Relaxed surfaces of KTl3Se2 (C2/m)

Miller indices refer to the conventional cell with roughly a = 17.9 Å, b = 4.2 Å, c = 11.1 Å, beta = 108.0°. A slab's termination, or an adsorbate's site, needn't be the most stable one. Unless it was free, the lattice is the bulk crystal's, which may come from another functional.

A (201) slab (4 K, 8 Se and 12 Tl atoms), relaxed in r2SCAN:
24
Lattice="4.2724 0 0 -2.1362 16.0106 0 0 0 25.1268" pbc="T T F"
Tl 0 11.653 7.72
Tl 0 4.016 8.108
K 2.136 15.885 8.065
Tl 2.136 6.975 8.672
Se 2.136 2.197 9.142
Se 2.136 10.006 9.143
Se 0 14.034 9.642
Se 0 6.177 10.753
Tl 2.136 12.472 11.035
Tl 0 9.322 11.181
Tl 2.136 3.977 11.39
K 0 0.083 11.576
K 2.136 6.669 13.551
Tl 0 2.775 13.737
Tl 0 13.441 13.945
Tl 2.136 10.291 14.092
Se 2.136 0.575 14.374
Se 0 8.728 15.485
Se 0 4.555 15.984
Se 2.136 12.757 15.984
Tl 2.136 15.788 16.454
Tl 2.136 2.736 17.019
K 2.136 6.877 17.061
Tl 0 11.11 17.407

A (001) slab (4 K, 8 Se and 12 Tl atoms), relaxed in r2SCAN:
24
Lattice="4.2724 0 0 -2.1362 8.9392 0 0 0 36.571" pbc="T T F"
Tl 2.136 4.68 8.071
Tl 0 1.919 9.309
Se 0 5.298 10.001
Se 2.136 1.306 11.263
K 2.136 7.582 11.664
Tl 2.136 4.083 11.891
K 0 1.301 14.308
Tl 0 4.752 14.328
Se 0 7.619 14.488
Se 2.136 3.637 16.341
Tl 2.136 7.041 16.508
Tl 2.136 1.199 18.259
Tl 0 4.587 18.313
Tl 2.136 7.683 20.063
Se 0 2.149 20.23
Se 0 7.106 22.083
Tl 2.136 1.033 22.243
K 2.136 4.484 22.263
Tl 0 1.703 24.68
K 2.136 7.143 24.907
Se 0 4.479 25.308
Se 2.136 0.487 26.57
Tl 2.136 3.866 27.262
Tl 0 1.105 28.5

A (101) slab (6 K, 12 Se and 18 Tl atoms), relaxed in r2SCAN with the first 18 atoms held:
36
Lattice="4.2724 0 0 0 23.5044 0 0 0 29.0706" pbc="T T F"
Tl 2.136 6.239 11.77
Tl 0 3.283 12.294
K 2.136 16.041 12.322
Tl 2.136 12.222 12.786
K 0 22.968 12.759
Tl 0 9.266 13.31
Tl 2.136 19.145 13.762
Se 2.136 1.901 13.859
Se 0 6.218 13.957
Se 0 17.287 15.114
Se 2.136 21.603 15.211
Tl 2.136 4.359 15.308
Tl 0 14.238 15.761
K 0 0.536 16.312
Tl 2.136 11.282 16.285
K 2.136 7.463 16.749
Tl 0 20.221 16.776
Tl 2.136 17.265 17.3
Tl 2.136 18.867 7.998
Tl 0 21.948 8.195
K 2.136 14.786 9.051
Se 0 17.379 9.4
Tl 0 10.808 9.621
Se 2.136 21.582 10.188
Se 0 13.528 11.134
Se 2.136 9.351 11.201
Tl 0 19.616 11.27
Tl 0 3.888 17.801
Se 0 9.976 17.937
Se 2.136 14.153 17.87
Se 2.136 1.923 18.883
Tl 0 12.696 19.449
Se 0 6.126 19.671
K 2.136 8.718 20.02
Tl 0 1.556 20.875
Tl 2.136 4.637 21.072

A (401) slab (6 K, 12 Se and 18 Tl atoms), relaxed in r2SCAN with the first 14 atoms held:
36
Lattice="4.2724 0 0 -2.1362 25.9393 0 0 0 27.8045" pbc="T T F"
Se 0 5.783 11.96
Tl 2.136 3.51 12.301
Tl 2.136 19.544 12.747
Tl 0 8.786 12.793
Se 0 13.599 12.942
Se 0 17.595 13.497
Tl 0 22.408 13.646
Tl 2.136 11.65 13.692
Tl 0 1.744 14.138
Se 0 25.411 14.479
K 2.136 5.599 15.012
K 2.136 15.252 15.043
Se 2.136 21.38 15.576
Tl 0 19.107 15.917
K 0 0.132 8.505
Tl 0 4.229 8.958
Tl 2.136 21.885 9.442
Se 0 23.859 9.644
Se 2.136 2.327 9.725
Tl 2.136 6.927 10.067
Tl 0 11.972 10.294
Se 2.136 9.949 11.001
K 2.136 15.695 11.675
K 2.136 25.066 11.877
Tl 2.136 8.992 16.247
Tl 2.136 24.273 16.436
Se 0 3.155 16.671
Tl 0 12.109 16.667
Tl 2.136 1.165 17.363
Se 0 7.238 17.385
Se 0 15.121 17.75
K 2.136 5.046 18.428
Tl 2.136 17.142 18.414
Se 2.136 11.092 18.59
Tl 0 9.189 19.695
Tl 2.136 13.812 19.709
